Relaxed structures: monolayer phosphorene on V(100)

The learned potential PET-MAD placed the sheet on the contact. DFT then relaxed the sheet and the contact's outer planes.

The sheet on a slab of the contact (P24V60), relaxed in r2SCAN+rVV10:
84
Lattice="6.5733 0 0 0 13.7596 0 0 0 25.5771" pbc="T T F"
V 4.601 0.688 7.11
V 0.657 2.064 7.11
V 3.287 3.44 7.11
V 5.916 4.816 7.11
V 1.972 6.192 7.11
V 4.601 7.568 7.11
V 0.657 8.944 7.11
V 3.287 10.32 7.11
V 5.916 11.696 7.11
V 1.972 13.072 7.11
V 0 0 8.38
V 2.629 1.376 8.38
V 5.259 2.752 8.38
V 1.315 4.128 8.38
V 3.944 5.504 8.38
V 0 6.88 8.38
V 2.629 8.256 8.38
V 5.259 9.632 8.38
V 1.315 11.008 8.38
V 3.944 12.384 8.38
V 4.601 0.688 9.862
V 0.657 2.064 9.862
V 3.287 3.44 9.862
V 5.916 4.816 9.862
V 1.972 6.192 9.862
V 4.601 7.568 9.862
V 0.657 8.944 9.862
V 3.287 10.32 9.862
V 5.916 11.696 9.862
V 1.972 13.072 9.862
V 0 0 11.373
V 2.629 1.376 11.373
V 5.259 2.752 11.373
V 1.315 4.128 11.373
V 3.944 5.504 11.373
V 0 6.88 11.373
V 2.629 8.256 11.373
V 5.259 9.632 11.373
V 1.315 11.008 11.373
V 3.944 12.384 11.373
V 0.567 2.078 12.811
V 3.192 3.443 12.827
V 5.865 4.832 12.803
V 4.641 7.572 12.77
V 0.71 8.956 12.771
V 3.353 10.331 12.774
V 5.951 11.687 12.795
V 1.977 13.083 12.787
V 4.561 0.672 12.861
V 1.989 6.189 12.853
V 1.439 10.981 14.237
V 0.155 6.98 14.326
V 2.749 8.331 14.267
V 5.341 9.588 14.311
V 2.463 1.398 14.402
V 5.041 2.764 14.433
V 1.006 4.203 14.357
V 3.937 5.463 14.373
V 4.031 12.337 14.354
V 0.007 13.687 14.403
P 4.709 7.482 15.299
P 0.437 2.023 15.418
P 2.91 3.55 15.406
P 0.81 8.976 15.419
P 3.38 10.36 15.447
P 6.093 11.51 15.354
P 2.031 13.022 15.405
P 2.258 6.393 15.539
P 5.345 4.421 16.029
P 3.981 1.513 16.159
P 5.041 13.471 16.189
P 0.322 5.828 16.345
P 4.632 8.096 17.438
P 6.503 11.206 17.573
P 0.663 2.236 17.707
P 2.359 3.671 17.718
P 1.724 12.515 17.681
P 2.775 7.004 17.835
P 1.265 8.583 17.811
P 3.236 10.942 17.792
P 5.579 3.621 18.165
P 6.388 6.965 18.233
P 4.828 12.486 18.164
P 3.894 2.185 18.266

The sheet on a slab of the contact (P24V70), relaxed in r2SCAN+rVV10:
94
Lattice="6.5733 0 0 0 13.7596 0 0 0 27.2505" pbc="T T F"
V 0 0 7.112
V 2.629 1.376 7.112
V 5.259 2.752 7.112
V 1.315 4.128 7.112
V 3.944 5.504 7.112
V 0 6.88 7.112
V 2.629 8.256 7.112
V 5.259 9.632 7.112
V 1.315 11.008 7.112
V 3.944 12.384 7.112
V 4.601 0.688 8.384
V 0.657 2.064 8.384
V 3.287 3.44 8.384
V 5.916 4.816 8.384
V 1.972 6.192 8.384
V 4.601 7.568 8.384
V 0.657 8.944 8.384
V 3.287 10.32 8.384
V 5.916 11.696 8.384
V 1.972 13.072 8.384
V 0 0 9.864
V 2.629 1.376 9.864
V 5.259 2.752 9.864
V 1.315 4.128 9.864
V 3.944 5.504 9.864
V 0 6.88 9.864
V 2.629 8.256 9.864
V 5.259 9.632 9.864
V 1.315 11.008 9.864
V 3.944 12.384 9.864
V 4.601 0.688 11.367
V 0.657 2.064 11.367
V 3.287 3.44 11.367
V 5.916 4.816 11.367
V 1.972 6.192 11.367
V 4.601 7.568 11.367
V 0.657 8.944 11.367
V 3.287 10.32 11.367
V 5.916 11.696 11.367
V 1.972 13.072 11.367
V 0 0 12.825
V 2.629 1.376 12.825
V 5.259 2.752 12.825
V 1.315 4.128 12.825
V 3.944 5.504 12.825
V 0 6.88 12.825
V 2.629 8.256 12.825
V 5.259 9.632 12.825
V 1.315 11.008 12.825
V 3.944 12.384 12.825
V 0.649 8.945 14.249
V 3.284 10.326 14.248
V 4.648 0.669 14.276
V 0.684 2.078 14.278
V 5.88 4.809 14.3
V 1.928 6.192 14.318
V 4.572 7.569 14.266
V 5.936 11.674 14.264
V 2.009 13.077 14.267
V 3.281 3.449 14.367
V 0.108 13.691 15.741
V 2.721 1.317 15.836
V 6.484 6.925 15.771
V 2.59 8.283 15.766
V 5.271 9.631 15.777
V 1.336 11.048 15.753
V 3.986 12.331 15.783
V 5.315 2.684 15.882
V 1.249 4.171 15.919
V 3.841 5.59 15.946
P 4.772 0.496 16.831
P 3.273 10.302 16.824
P 0.739 2.015 16.898
P 5.799 4.817 16.932
P 4.534 7.638 16.881
P 0.682 9.015 16.86
P 5.947 11.601 16.924
P 2.047 13.097 16.942
P 1.769 6.357 16.95
P 3.743 2.458 17.64
P 2.813 4.33 17.664
P 5.195 0.191 19.044
P 5.102 7.824 18.965
P 2.907 10.713 18.955
P 0.416 1.502 19.158
P 6.181 4.819 19.2
P 1.072 9.474 19.151
P 1.219 6.362 19.315
P 6.202 11.091 19.272
P 1.921 13.687 19.27
P 3.514 1.472 19.627
P 2.761 4.884 19.785
P 4.556 9.676 19.96
P 4.63 6.088 20.183
